Relaxed point defects in CON2S2 (P212121)

Each is one defect in a periodic cell, named by the atoms that it adds and removes. Nearby atoms may have rearranged, and its site needn't be the most stable one. Unless it was free, the lattice is the bulk crystal's, which may come from another functional.

One C vacancy (C11N24O12S24, charge +2), loosely relaxed in r2SCAN+rVV10:
71
Lattice="4.2223 9.3637 0 0 0 10.4155 8.4446 -9.3637 0" pbc="T T T"
S 5.115 -4.246 0.293
S 4.959 5.194 0.372
N 8.465 -4.817 0.507
N 5.232 -5.73 0.739
N 4.833 3.726 0.793
O 6.024 -3.311 0.905
O 10.274 -3.118 0.863
O 6.044 5.973 0.969
S 8.76 -5.86 1.651
N 4.835 0.35 1.729
N 9.001 0.41 1.784
C 5.22 1.451 1.773
N 7.539 -6.745 1.919
C 9.555 1.429 1.867
S 5.848 3.004 1.888
S 5.946 -6.341 2.066
N 4.046 -4.216 3.154
C 3.476 -3.202 3.256
S 2.629 -1.756 3.305
N 8.074 -4.302 3.432
C 7.678 -3.198 3.415
S 6.978 -1.683 3.362
S 11.141 -1.621 3.423
N 3.841 5.141 3.391
C 3.413 6.225 3.444
O 2.251 1.188 4.04
O 6.851 1.325 4.209
N 3.646 -0.934 4.335
O 10.788 1.31 4.387
N 7.933 -0.97 4.52
N 12.14 -0.857 4.505
S 3.405 0.545 4.667
S 7.807 0.504 4.937
S 11.931 0.588 4.963
S 10.01 -5.455 5.601
S 5.6 -5.261 5.593
S 5.593 3.954 5.763
N 10.108 -3.962 5.947
N 5.658 -3.78 5.971
N 5.787 5.449 6.042
O 8.878 -6.18 6.189
O 8.818 3.25 6.229
O 4.527 3.279 6.51
S 8.996 -3.199 6.918
N 1.733 -0.498 6.939
N 5.813 -0.418 6.884
C 9.727 -1.689 6.991
C 5.364 -1.494 6.955
C 5.54 7.776 6.993
S 4.688 -3.027 7.09
N 10.168 -0.615 7.106
S 4.85 6.257 7.154
S 8.001 -7.72 8.38
C 7.254 -6.217 8.451
S 7.964 1.518 8.496
N 6.716 -5.185 8.552
S 3.529 1.583 8.611
C 7.368 3.08 8.683
N 6.982 4.174 8.812
C 2.847 3.088 8.89
N 2.397 4.144 9.114
O 7.93 -1.55 9.363
O 3.911 7.983 9.399
O 3.833 -1.449 9.463
N 6.968 0.814 9.615
N 11.384 0.99 9.661
N 2.614 0.79 9.761
S 6.942 -0.663 10.002
S 2.793 -0.683 10.144
S 11.456 -0.478 10.108
S 9.368 -3.678 10.308

One C vacancy (C11N24O12S24, charge -2), loosely relaxed in r2SCAN+rVV10:
71
Lattice="4.2223 9.3637 0 0 0 10.4155 8.4446 -9.3637 0" pbc="T T T"
S 11.668 -0.151 0.191
S 4.8 -4.087 0.412
S 4.839 5.305 0.491
S 8.98 -4.604 0.613
N 8.932 3.802 0.784
N 4.762 3.819 0.858
N 8.602 -6.039 1.019
O 10.284 -4.087 1.075
O 5.938 6.072 1.079
O 5.73 -3.233 1.162
N 8.632 0.469 1.487
C 9.125 1.505 1.7
N 4.824 0.448 1.845
S 1.05 2.189 1.819
C 5.206 1.55 1.851
S 5.824 3.104 1.921
S 9.806 3.016 1.979
N 8.568 -8.477 2.106
S 11.108 -1.684 3.152
S 6.968 -1.616 3.302
S 2.595 -1.546 3.398
C 3.465 6.247 3.388
C 7.52 -3.19 3.472
C 3.24 -3.093 3.479
N 7.882 5.184 3.543
N 7.861 -4.301 3.576
O 10.736 1.432 3.606
N 4.002 5.222 3.588
S 7.92 -8.512 3.731
N 12.081 -0.671 4.141
O 7.023 1.444 4.16
O 2.733 1.505 4.265
N 8.012 -0.905 4.383
N 3.646 -0.877 4.5
S 8.036 0.575 4.765
S 3.684 0.603 4.895
S 9.913 -5.261 5.508
S 5.657 -5.389 5.586
S 5.683 4.22 5.647
N 5.748 -3.899 5.925
N 10.026 -3.782 5.903
N 5.724 5.677 6.102
O 8.892 -6.043 6.205
O 8.81 3.218 6.238
O 4.661 3.341 6.213
N 5.951 -0.55 6.83
C 5.476 -1.614 6.887
S 4.758 -3.123 7.005
C 9.722 -1.553 7.032
N 1.592 -0.314 6.971
C 5.35 7.981 7.017
S 9.051 -3.09 7.058
N 10.129 -0.46 7.07
S 4.681 6.446 7.135
S 3.758 1.671 8.403
S 7.915 -7.629 8.549
S 7.852 1.551 8.513
C 7.194 -6.126 8.575
N 6.665 -5.084 8.569
C 7.173 3.081 8.63
C 3.092 3.203 8.556
N 2.66 4.285 8.599
N 6.727 4.159 8.686
O 3.786 -1.426 9.245
O 7.927 -1.502 9.345
N 6.792 0.786 9.541
N 2.94 0.958 9.651
N 11.2 1.059 9.772
S 6.877 -0.688 9.943
S 2.962 -0.513 10.044
O 4.361 8.467 10.032

One C vacancy (C11N24O12S24, charge +1, atomic moments summing to 0.7 μB), loosely relaxed in r2SCAN+rVV10:
71
Lattice="4.2223 9.3637 0 0 0 10.4155 8.4446 -9.3637 0" pbc="T T T"
S 9.292 -3.682 0.182
S 5.285 -4.315 0.361
S 4.891 5.197 0.368
N 8.639 -5.015 0.602
N 5.445 -5.774 0.827
N 4.805 3.726 0.785
O 6.184 -3.311 0.874
O 10.439 -3.245 0.965
O 5.916 6.018 1.013
S 9.017 -6.16 1.663
N 7.709 -7.028 1.842
N 4.782 0.385 1.754
N 9.021 0.414 1.829
C 5.192 1.477 1.804
C 9.639 1.393 1.931
S 5.815 3.031 1.908
S 6.205 -6.45 2.127
N 4.038 -4.228 3.157
C 3.47 -3.21 3.226
S 2.618 -1.765 3.246
S 6.896 -1.591 3.385
S 11.185 -1.616 3.378
N 7.77 -4.29 3.525
C 7.462 -3.164 3.507
N 3.816 5.118 3.486
C 3.414 6.213 3.465
O 2.231 1.197 3.984
O 6.864 1.404 4.196
N 3.575 -0.948 4.335
O 10.841 1.322 4.444
N 12.159 -0.868 4.496
N 7.862 -0.92 4.561
S 3.345 0.532 4.662
S 7.798 0.564 4.943
S 11.967 0.564 5
S 9.941 -5.375 5.55
S 5.56 -5.234 5.642
S 5.69 3.974 5.635
N 9.999 -3.891 5.926
N 5.612 -3.752 6.016
N 5.822 5.455 6.001
O 8.899 -6.188 6.184
O 4.64 3.207 6.307
O 8.788 3.279 6.299
N 5.705 -0.368 6.899
S 8.966 -3.166 7.004
C 9.687 -1.649 7.003
C 5.297 -1.459 6.983
N 1.69 -0.533 6.951
C 5.503 7.738 7
N 10.159 -0.583 7.055
S 4.836 6.204 7.113
S 4.67 -3.008 7.161
S 8.012 -7.745 8.399
C 7.285 -6.231 8.463
N 6.768 -5.187 8.525
S 7.882 1.613 8.486
S 3.601 1.568 8.555
C 2.937 3.102 8.696
C 7.332 3.184 8.711
N 2.507 4.185 8.769
N 6.966 4.283 8.851
O 7.854 -1.422 9.2
O 3.882 7.939 9.371
O 3.79 -1.453 9.491
N 6.919 0.911 9.643
N 11.318 0.935 9.606
N 2.645 0.835 9.706
S 6.911 -0.589 9.951
S 11.37 -0.538 10.026
S 2.763 -0.632 10.129

One C vacancy (C11N24O12S24, charge -1, atomic moments summing to 0.7 μB), loosely relaxed in r2SCAN+rVV10:
71
Lattice="4.2223 9.3637 0 0 0 10.4155 8.4446 -9.3637 0" pbc="T T T"
S 4.743 -4.051 0.391
S 4.818 5.251 0.446
S 9.003 -4.409 0.744
N 8.848 3.826 0.721
N 4.748 3.778 0.859
N 8.723 -5.872 1.136
O 10.315 -3.834 1.065
O 5.751 -3.274 1.12
O 5.854 6.079 1.066
N 8.666 0.46 1.52
C 9.121 1.527 1.651
N 4.757 0.41 1.774
C 5.144 1.509 1.847
S 1.309 2.344 1.755
S 9.797 3.052 1.854
S 5.744 3.069 1.986
N 0.495 1.089 2.194
S 6.895 -1.617 3.35
S 11.219 -1.438 3.299
S 2.63 -1.582 3.352
C 7.49 -3.175 3.532
C 3.278 -3.127 3.453
O 10.884 1.472 3.499
N 7.92 5.149 3.523
C 3.479 6.426 3.481
N 7.878 -4.269 3.643
N 3.916 5.344 3.575
S 8.064 -8.319 3.776
N 12.349 -0.484 4.131
O 6.905 1.453 4.181
O 2.735 1.51 4.312
N 7.949 -0.881 4.401
N 3.642 -0.891 4.472
S 7.941 0.602 4.771
S 3.677 0.576 4.91
S 5.656 -5.396 5.614
S 9.903 -5.261 5.596
S 5.697 4.134 5.639
N 5.749 -3.911 5.974
N 10.011 -3.779 5.965
N 5.762 5.608 6.037
O 4.649 3.306 6.237
O 8.888 -6.045 6.3
O 8.835 3.187 6.281
C 5.467 -1.628 6.932
N 5.925 -0.557 6.861
N 1.603 -0.375 6.95
C 9.746 -1.526 7.035
N 10.202 -0.452 7.037
C 5.391 7.907 6.972
S 4.766 -3.146 7.067
S 9.048 -3.051 7.106
S 4.728 6.368 7.085
S 3.71 1.617 8.442
S 7.832 1.54 8.517
S 7.953 -7.671 8.554
C 3.018 3.14 8.597
C 7.152 3.071 8.624
C 7.247 -6.152 8.66
N 6.758 -5.094 8.705
N 2.558 4.209 8.674
N 6.716 4.153 8.669
O 3.787 -1.474 9.285
O 7.997 -1.467 9.362
N 6.785 0.778 9.559
N 2.796 0.864 9.599
O 3.971 8.06 9.565
N 11.24 0.968 9.721
S 6.908 -0.695 9.955
S 2.84 -0.608 9.99
S 11.367 -0.487 10.181

One O vacancy (C12N24O11S24, charge +2), loosely relaxed in r2SCAN+rVV10:
71
Lattice="4.2223 9.3637 0 0 0 10.4155 8.4446 -9.3637 0" pbc="T T T"
S 5.062 -4.079 0.292
S 4.817 5.29 0.377
S 9.328 -4.077 0.581
N 4.772 3.803 0.742
N 9.186 3.804 0.683
N 9.173 -5.573 0.842
O 6.091 -3.28 0.963
O 5.687 6.152 1.179
O 10.342 -3.358 1.378
N 0.353 0.405 1.695
N 4.739 0.445 1.685
S 5.924 -6.248 1.849
N 9.11 0.467 1.785
C 0.845 1.459 1.778
C 5.109 1.548 1.774
C 9.503 1.567 1.782
S 5.694 3.114 1.946
S 1.593 2.948 1.974
S 11.316 -1.492 3.115
S 6.833 -1.568 3.224
S 2.665 -1.615 3.291
N 3.807 -4.22 3.385
C 3.368 -3.138 3.368
C 7.566 -3.072 3.378
N 8.103 -4.102 3.499
C 11.093 -2.953 3.798
O 7.187 -7.807 4.146
O 6.66 1.463 4.154
O 2.361 1.362 4.263
N 3.64 -0.855 4.395
N 12.167 -0.894 4.423
N 7.802 -0.822 4.354
N 2.652 5.374 4.389
S 3.486 0.598 4.838
S 7.702 0.647 4.773
S 7.966 -8.789 4.866
S 10.089 -4.931 5.426
S 5.675 -5.213 5.545
S 5.523 4.052 5.452
O 4.305 3.385 5.95
N 5.785 -3.745 5.966
N 5.747 5.485 5.955
O 8.883 3.327 6.204
N 9.359 -4.12 6.436
N 10.086 -0.607 6.56
C 9.614 -1.624 6.881
N 5.86 -0.405 6.941
C 5.441 -1.493 7.002
N 1.685 -0.565 7.006
C 5.449 7.725 7.019
S 4.811 -3.045 7.121
S 4.744 6.202 7.066
S 8.822 -3.035 7.435
N 7.317 -5.216 8.404
S 7.925 1.699 8.436
S 7.997 -7.968 8.501
C 7.524 -6.36 8.515
S 3.705 1.557 8.583
C 3.004 3.081 8.639
C 7.252 3.228 8.606
N 2.564 4.163 8.618
N 6.803 4.301 8.7
O 8.114 -1.329 9.208
O 3.554 7.774 9.229
O 3.886 -1.442 9.431
N 11.127 0.785 9.59
N 7.032 0.95 9.608
N 2.7 0.814 9.68
S 11.076 -0.706 9.943
S 7.119 -0.535 9.959
S 2.825 -0.664 10.067

One O vacancy (C12N24O11S24, charge -2), loosely relaxed in r2SCAN+rVV10:
71
Lattice="4.2223 9.3637 0 0 0 10.4155 8.4446 -9.3637 0" pbc="T T T"
S 9.133 -4.014 0.342
S 4.668 -3.927 0.447
S 4.893 5.359 0.404
N 9.069 -5.515 0.687
N 4.882 3.86 0.758
N 8.848 3.957 0.838
O 10.216 -3.251 0.99
O 5.702 -3.093 1.061
O 5.841 6.212 1.14
N 4.748 0.523 1.75
N 8.883 0.564 1.673
C 1.007 1.613 1.746
C 9.283 1.66 1.726
N 0.59 0.523 1.765
C 5.174 1.609 1.803
S 1.655 3.157 1.79
S 5.689 -6.156 1.866
S 5.816 3.15 1.931
N 7.964 -4.162 3.232
S 11.12 -1.664 3.227
C 7.549 -3.075 3.308
S 2.713 -1.506 3.316
S 6.909 -1.525 3.311
C 3.278 6.147 3.429
C 3.281 -3.074 3.454
N 3.698 5.065 3.541
N 7.867 5.183 3.513
O 10.966 1.348 3.989
O 2.701 1.52 4.101
O 6.895 1.471 4.234
N 7.937 -0.857 4.429
N 12.088 -0.924 4.355
N 3.687 -0.813 4.472
S 11.993 0.569 4.689
S 3.647 0.678 4.831
S 7.909 0.611 4.857
S 5.943 -5.359 5.517
S 5.803 4.099 5.629
N 5.8 -3.822 5.736
N 5.773 5.596 5.971
S 8.509 -5.866 6.192
N 9.245 -4.419 6.236
O 4.892 3.212 6.359
O 9.316 3.161 6.402
N 1.517 -0.401 6.834
N 10.255 -1.066 6.904
N 5.902 -0.506 6.92
C 5.36 7.864 6.939
C 5.558 -1.625 6.964
S 4.986 -3.189 7.06
C 9.618 -2.028 7.112
S 4.786 6.295 7.105
S 8.679 -3.359 7.452
S 7.798 -7.637 8.341
S 3.66 1.613 8.424
S 8.036 1.664 8.504
C 7.399 3.215 8.543
C 3.101 3.186 8.581
N 6.943 4.288 8.586
C 7.129 -6.162 8.734
N 2.764 4.297 8.692
N 6.638 -5.171 9.114
O 3.782 -1.372 9.299
O 3.925 7.924 9.347
O 8.04 -1.299 9.465
N 11.203 0.845 9.579
N 2.679 0.924 9.574
N 6.935 1.005 9.567
S 2.756 -0.561 9.969
S 11.334 -0.614 9.98
S 6.961 -0.468 10.002

One O vacancy (C12N24O11S24, charge +1, atomic moments summing to 0.6 μB), loosely relaxed in r2SCAN+rVV10:
71
Lattice="4.2223 9.3637 0 0 0 10.4155 8.4446 -9.3637 0" pbc="T T T"
S 4.928 -4.041 0.306
S 4.902 5.309 0.359
S 9.296 -4.076 0.491
N 9.085 3.844 0.705
N 9.117 -5.574 0.753
N 4.826 3.833 0.757
O 5.975 -3.224 0.92
O 5.827 6.16 1.107
O 10.36 -3.4 1.245
N 0.349 0.426 1.678
N 4.73 0.485 1.698
C 0.847 1.481 1.721
S 5.885 -6.227 1.806
N 9.049 0.496 1.777
C 5.135 1.575 1.79
C 9.454 1.591 1.761
S 1.602 2.971 1.859
S 5.754 3.129 1.949
S 2.723 -1.594 3.24
S 6.846 -1.56 3.219
C 7.512 -3.098 3.319
S 11.298 -1.439 3.287
N 7.981 -4.165 3.374
C 3.38 -3.134 3.355
N 8.024 5.143 3.409
C 11.039 -2.847 4.023
O 2.567 1.426 4.146
O 7.045 -7.788 4.18
O 6.779 1.454 4.154
N 3.673 -0.873 4.391
N 7.837 -0.87 4.363
N 12.323 -0.75 4.443
N 10.881 -3.905 4.549
S 8.02 -8.638 4.841
S 3.59 0.597 4.801
S 7.786 0.6 4.784
S 5.662 -5.221 5.549
S 10.158 -5.025 5.495
S 5.76 4.076 5.536
N 5.797 5.563 5.915
N 5.728 -3.752 5.967
O 4.751 3.243 6.194
O 8.895 3.284 6.201
N 9.017 -4.459 6.386
N 10.256 -0.941 6.629
C 9.625 -1.901 6.843
N 5.864 -0.412 6.93
C 5.43 -1.494 6.996
N 1.652 -0.466 6.965
C 5.468 7.804 6.989
S 4.773 -3.035 7.122
S 4.834 6.252 7.081
S 8.639 -3.195 7.303
S 3.743 1.627 8.513
S 7.927 1.672 8.469
S 7.901 -7.926 8.554
C 7.269 -6.374 8.616
N 6.92 -5.26 8.579
C 3.078 3.168 8.601
C 7.278 3.213 8.596
N 2.643 4.252 8.617
N 6.855 4.299 8.666
O 8.086 -1.324 9.3
O 3.764 7.801 9.338
O 3.826 -1.405 9.374
N 11.036 0.693 9.563
N 2.734 0.901 9.618
N 6.981 0.955 9.629
S 11.124 -0.789 9.941
S 2.799 -0.579 10.007
S 7.072 -0.527 10.001

One O vacancy (C12N24O11S24, charge -1, atomic moments summing to 0.6 μB), loosely relaxed in r2SCAN+rVV10:
71
Lattice="4.2223 9.3637 0 0 0 10.4155 8.4446 -9.3637 0" pbc="T T T"
S 9.162 -4.073 0.357
S 4.743 -3.968 0.428
S 4.94 5.33 0.399
N 9.089 -5.55 0.748
N 4.902 3.851 0.787
N 8.907 3.924 0.836
O 10.194 -3.258 1.006
O 5.776 -3.128 1.032
O 5.886 6.199 1.102
N 0.532 0.486 1.742
N 4.737 0.501 1.711
N 8.912 0.537 1.682
C 9.319 1.629 1.747
C 0.965 1.569 1.788
C 5.169 1.582 1.796
S 5.731 -6.187 1.883
S 1.61 3.112 1.902
S 5.821 3.119 1.957
N 7.972 -4.145 3.246
C 7.548 -3.061 3.306
S 11.094 -1.654 3.262
S 2.716 -1.529 3.331
S 6.886 -1.521 3.298
C 3.283 6.166 3.44
C 3.313 -3.088 3.473
N 3.715 5.086 3.534
N 7.906 5.171 3.527
O 10.939 1.366 4.06
O 2.662 1.491 4.105
O 6.841 1.48 4.226
N 12.083 -0.902 4.361
N 7.896 -0.842 4.424
N 3.692 -0.821 4.475
S 11.984 0.581 4.72
S 3.633 0.671 4.823
S 7.852 0.623 4.855
S 5.919 -5.32 5.528
S 5.744 4.117 5.625
N 5.842 -3.802 5.814
N 5.747 5.606 5.974
S 8.71 -5.871 6.115
N 9.367 -4.384 6.135
O 4.798 3.247 6.322
O 9.26 3.194 6.352
N 1.539 -0.393 6.847
N 10.257 -0.986 6.898
N 5.893 -0.478 6.936
C 5.361 7.879 6.943
C 9.636 -1.969 7.033
C 5.521 -1.586 6.961
S 4.927 -3.148 7.051
S 4.756 6.32 7.095
S 8.7 -3.321 7.308
S 7.795 -7.67 8.374
S 3.649 1.647 8.416
S 8.018 1.643 8.512
C 3.089 3.217 8.607
C 7.364 3.187 8.561
N 6.916 4.264 8.599
C 7.153 -6.16 8.695
N 2.741 4.322 8.742
N 6.689 -5.138 9.022
O 3.721 -1.383 9.283
O 3.899 7.936 9.363
O 8.08 -1.331 9.483
N 2.691 0.945 9.577
N 11.155 0.851 9.557
N 6.941 0.957 9.58
S 11.298 -0.605 9.976
S 2.743 -0.535 9.966
S 7 -0.509 10.021

One N vacancy (C12N23O12S24, charge +1), loosely relaxed in r2SCAN+rVV10:
71
Lattice="4.2223 9.3637 0 0 0 10.4155 8.4446 -9.3637 0" pbc="T T T"
S 4.75 -4.06 0.344
S 4.964 5.248 0.334
N 4.882 3.774 0.733
N 8.936 3.822 0.722
O 10.231 -3.334 1.025
O 5.747 -3.222 1.02
O 5.952 6.084 1.015
S 9.402 -4.503 1.085
N 8.616 -8.164 1.7
N 4.747 0.404 1.714
N 8.896 0.461 1.74
C 9.31 1.553 1.743
C 9.35 -7.265 1.848
S 5.718 -6.258 1.824
C 5.156 1.496 1.752
S 5.811 3.036 1.894
S 2.022 3.295 2.14
N 8.178 -4.133 2.625
C 7.63 -3.106 2.835
S 6.827 -1.705 3.129
S 11.277 -1.396 3.225
S 2.682 -1.651 3.361
N 3.78 5.295 3.381
C 3.435 6.411 3.361
C 3.294 -3.208 3.482
N 7.919 5.061 3.535
O 6.777 1.218 4.174
O 2.556 1.339 4.225
O 10.922 1.506 4.226
N 7.88 -1.09 4.274
N 3.714 -0.932 4.447
N 12.227 -0.675 4.383
S 7.794 0.368 4.764
S 3.617 0.546 4.848
S 7.799 -8.595 4.851
S 5.73 -5.333 5.556
S 9.855 -5.308 5.633
S 5.463 4.054 5.741
N 5.831 -3.861 5.965
N 9.932 -3.822 5.993
N 5.651 5.546 6.024
O 8.944 3.201 6.211
O 8.898 -6.141 6.365
O 4.387 3.363 6.461
N 5.959 -0.524 6.84
N 10.106 -0.468 6.841
N 1.661 -0.446 6.924
C 5.514 -1.597 6.956
C 9.682 -1.548 6.978
C 5.421 7.848 6.989
S 4.855 -3.133 7.105
S 4.702 6.338 7.135
S 9.053 -3.09 7.203
S 7.911 1.592 8.431
S 7.844 -7.771 8.519
S 3.5 1.646 8.643
C 7.255 3.132 8.557
N 6.83 4.217 8.62
C 7.292 -6.201 8.768
N 6.952 -5.094 8.928
C 2.662 3.072 8.949
N 2.028 4.013 9.233
O 8.021 -1.452 9.328
O 3.852 -1.431 9.307
O 3.741 7.918 9.364
N 6.922 0.863 9.549
N 11.06 0.851 9.608
N 2.608 0.762 9.735
S 6.992 -0.612 9.946
S 2.796 -0.725 10.03
S 11.143 -0.626 9.987

One N vacancy (C12N23O12S24, charge -1), loosely relaxed in r2SCAN+rVV10:
71
Lattice="4.2223 9.3637 0 0 0 10.4155 8.4446 -9.3637 0" pbc="T T T"
S 4.672 5.283 0.194
S 4.767 -4.094 0.423
N 4.715 3.769 0.488
N 8.994 3.778 0.762
S 9.848 -4.277 1.036
O 5.532 6.126 1.044
O 11.103 -3.358 1.107
O 5.736 -3.236 1.106
N 8.873 -8.116 1.41
N 9.011 0.429 1.654
C 9.42 1.519 1.719
N 4.604 0.499 1.774
C 4.968 1.61 1.758
C 1.023 2.194 1.765
S 5.551 3.175 1.817
S 5.803 -6.284 1.859
S 1.834 3.475 2.424
S 11.443 -1.557 3.045
S 6.846 -1.593 3.244
C 3.192 -3.228 3.349
S 2.546 -1.682 3.3
N 7.865 5.06 3.394
C 7.36 -3.171 3.478
C 3.52 6.284 3.508
N 7.676 -4.281 3.643
N 3.834 5.225 3.885
O 6.802 1.425 4.074
O 11.01 1.527 4.05
N 7.868 -0.884 4.347
N 12.127 -0.76 4.349
O 2.433 1.27 4.308
N 3.615 -1 4.379
S 7.827 0.602 4.716
S 3.53 0.461 4.829
S 11.959 0.689 4.787
S 5.603 -5.331 5.646
S 9.804 -5.266 5.637
S 5.832 3.966 5.634
N 5.62 -3.856 6.044
N 9.88 -3.775 5.98
N 5.896 5.442 6.027
O 8.717 -6.037 6.25
O 4.798 3.131 6.244
O 8.926 3.136 6.374
N 1.661 -0.551 6.911
N 5.86 -0.509 6.917
N 9.986 -0.432 6.891
C 5.411 -1.58 7.037
C 9.537 -1.508 6.955
C 5.473 7.721 6.957
S 8.873 -3.042 7.081
S 4.837 6.173 7.073
S 4.748 -3.11 7.238
S 3.702 1.535 8.45
N 2.485 4.105 8.432
S 7.875 -7.746 8.503
C 2.987 3.053 8.458
S 7.845 1.528 8.557
C 7.278 -6.195 8.735
C 7.257 3.092 8.672
N 6.912 4.206 8.69
N 6.893 -5.101 8.862
O 3.802 7.966 9.216
O 3.776 -1.477 9.434
O 7.922 -1.467 9.39
N 2.71 0.843 9.577
N 11.087 0.849 9.572
N 6.859 0.835 9.7
S 11.192 -0.643 9.895
S 2.756 -0.61 10.036
S 6.928 -0.647 10.082

One S vacancy (C12N24O12S23, charge -2), loosely relaxed in r2SCAN+rVV10:
71
Lattice="4.2223 9.3637 0 0 0 10.4155 8.4446 -9.3637 0" pbc="T T T"
S 4.694 -4.034 0.461
S 4.783 5.49 0.481
N 10.045 -5.069 0.673
N 8.891 3.825 0.78
N 4.626 3.968 0.771
O 10.086 -3.912 0.883
O 5.664 -3.203 1.183
O 5.879 6.163 1.225
N 0.67 0.451 1.506
N 9.014 0.425 1.565
C 9.358 1.534 1.686
N 4.64 0.582 1.759
C 0.748 1.583 1.824
C 5.02 1.686 1.775
S 5.672 -6.255 1.892
S 5.638 3.237 1.872
S 9.205 -6.241 2.36
S 11.208 -1.628 3.196
S 6.897 -1.389 3.198
S 2.734 -1.607 3.323
C 3.298 6.165 3.405
C 3.348 -3.161 3.474
C 7.362 -2.971 3.481
N 3.624 5.053 3.563
N 7.988 5.118 3.581
N 7.681 -4.063 3.744
O 6.96 1.643 3.893
O 10.981 1.361 3.996
O 2.608 1.367 4.289
N 3.756 -0.915 4.442
N 12.153 -0.899 4.355
N 7.883 -0.708 4.351
S 12.051 0.609 4.674
S 7.891 0.799 4.66
S 3.671 0.556 4.874
S 9.916 -5.323 5.637
S 5.772 4.021 5.577
S 5.691 -5.418 5.806
N 9.98 -3.818 5.944
N 5.817 5.51 5.97
N 5.769 -3.924 6.16
O 4.763 3.179 6.239
O 8.921 -6.107 6.38
O 8.896 3.155 6.517
N 10.021 -0.435 6.827
C 9.627 -1.531 6.91
N 5.895 -0.552 6.896
N 1.657 -0.497 6.866
C 5.449 7.784 6.933
C 5.457 -1.624 7.049
S 9.025 -3.085 7.09
S 4.818 6.236 7.077
S 4.809 -3.157 7.268
S 3.747 1.562 8.423
S 7.877 -7.777 8.521
C 3.145 3.125 8.5
N 2.74 4.218 8.521
S 7.812 1.532 8.582
C 7.146 3.066 8.701
N 6.719 4.152 8.743
C 7.345 -6.211 8.805
N 6.982 -5.114 8.975
O 3.765 7.93 9.122
O 7.983 -1.47 9.316
O 3.774 -1.427 9.274
N 11.104 0.822 9.608
N 2.739 0.895 9.554
N 6.823 0.784 9.687
S 11.196 -0.689 9.887
S 6.93 -0.718 10.012
S 2.775 -0.588 9.961

One S vacancy (C12N24O12S23, charge -1, atomic moments summing to 0.7 μB), loosely relaxed in r2SCAN+rVV10:
71
Lattice="4.2223 9.3637 0 0 0 10.4155 8.4446 -9.3637 0" pbc="T T T"
S 4.664 -3.876 0.362
S 4.739 5.296 0.461
N 9.785 -5.459 0.651
N 8.939 3.988 0.68
N 4.627 3.802 0.799
O 9.868 -4.322 0.924
O 5.72 -3.051 0.962
O 5.828 6.036 1.102
N 0.558 -0.158 1.509
S 5.996 -5.985 1.578
N 4.716 0.411 1.68
C 9.615 1.81 1.68
N 9.201 0.724 1.779
C 5.07 1.521 1.751
S 5.656 3.084 1.893
C 0.442 0.928 1.959
S 8.654 -6.974 2.613
S 6.905 -1.498 3.175
C 7.58 -3.029 3.306
S 2.722 -1.675 3.345
N 8.043 -4.095 3.397
N 3.766 5.352 3.424
C 3.345 -3.229 3.453
N 7.966 5.039 3.508
C 3.285 6.412 3.52
S 10.919 -1.493 3.613
O 6.76 1.515 4.105
O 2.713 1.332 4.263
N 3.773 -0.989 4.446
N 7.811 -0.798 4.381
N 12.116 -0.65 4.431
O 10.582 1.374 4.647
S 7.728 0.666 4.803
S 3.73 0.485 4.867
S 11.918 0.814 4.863
S 9.903 -5.264 5.549
S 5.654 -5.265 5.599
S 5.69 4.082 5.559
N 5.789 -3.789 5.989
N 10.006 -3.792 5.954
N 5.751 5.558 5.955
O 8.85 -6.046 6.201
O 4.668 3.247 6.19
O 8.835 3.337 6.288
N 1.718 -0.453 6.867
C 5.474 7.843 6.921
C 5.53 -1.547 7.048
C 9.677 -1.544 7.006
N 5.995 -0.478 7.002
N 10.097 -0.456 6.989
S 4.769 6.324 7.049
S 4.825 -3.066 7.135
S 9.03 -3.087 7.097
S 7.954 -7.684 8.427
S 3.729 1.568 8.53
N 2.622 4.185 8.524
C 7.329 -6.14 8.63
S 7.962 1.662 8.571
C 3.052 3.101 8.558
N 6.889 -5.065 8.748
C 7.195 3.153 8.654
N 6.691 4.206 8.671
O 3.876 7.984 9.22
O 3.871 -1.36 9.285
O 8.159 -1.379 9.43
N 2.692 0.861 9.62
N 11.257 0.923 9.59
N 7.021 0.899 9.708
S 2.797 -0.628 9.969
S 11.388 -0.547 9.982
S 7.132 -0.579 10.091

One interstitial C atom (C13N24O12S24, charge +2), loosely relaxed in r2SCAN+rVV10:
73
Lattice="4.2223 9.3637 0 0 0 10.4155 8.4446 -9.3637 0" pbc="T T T"
S 4.97 -4.081 0.305
S 5.208 5.392 0.356
S 9.02 -3.985 0.507
N 8.947 -5.504 0.743
N 9.066 3.804 0.678
N 4.977 3.963 0.846
O 6.317 6.155 0.937
O 5.874 -3.254 1.11
O 10.154 -3.299 1.122
S 1.704 3.063 1.55
C 0.977 1.562 1.721
N 8.708 0.505 1.806
C 9.169 1.577 1.823
S 5.657 -6.271 1.941
N 0.595 0.475 1.91
N 4.349 0.759 1.987
C 4.979 1.742 1.978
S 5.865 3.17 2.004
N 4.358 5.912 3.127
C 3.572 6.775 3.143
S 2.564 -1.541 3.261
S 10.943 -1.309 3.251
S 6.796 -1.655 3.351
N 7.928 -4.262 3.547
C 7.466 -3.191 3.476
C 3.327 -3.042 3.479
N 3.797 -4.092 3.659
O 6.574 1.34 4.315
O 10.521 1.589 4.333
N 3.334 -0.723 4.391
S 2.348 4.228 4.4
N 7.736 -0.937 4.521
O 2.288 1.655 4.489
N 11.717 -0.656 4.58
S 7.606 0.526 4.958
S 3.468 0.548 5.142
S 11.475 0.77 5.078
C 1.804 2.699 5.197
N 10.351 -3.984 5.349
S 5.676 4.062 5.63
S 5.75 -5.237 5.725
N 5.809 -3.751 6.111
N 5.718 5.527 6.064
O 9.625 -6.675 6.228
O 4.576 3.232 6.158
O 8.995 3.292 6.413
S 9.381 -3.945 6.609
N 5.353 -0.369 6.693
C 9.556 -2.287 6.941
N 1.531 -0.473 6.931
C 5.184 -1.495 6.971
C 5.334 7.804 7.013
N 9.686 -1.171 7.248
S 4.71 6.251 7.165
S 4.839 -3.099 7.298
N 7.102 -5.179 8.543
S 3.684 1.729 8.524
S 7.919 -7.898 8.648
C 7.385 -6.309 8.631
S 7.783 1.49 8.62
C 7.16 3.047 8.63
N 6.766 4.145 8.607
C 3.023 3.264 8.701
N 2.607 4.352 8.797
O 3.771 -1.379 9.324
O 3.699 7.916 9.453
N 2.719 0.945 9.618
O 7.873 -1.436 9.652
N 6.706 0.836 9.713
N 11.061 0.843 9.75
S 2.773 -0.54 9.983
S 11.104 -0.65 10.107
S 6.803 -0.612 10.206
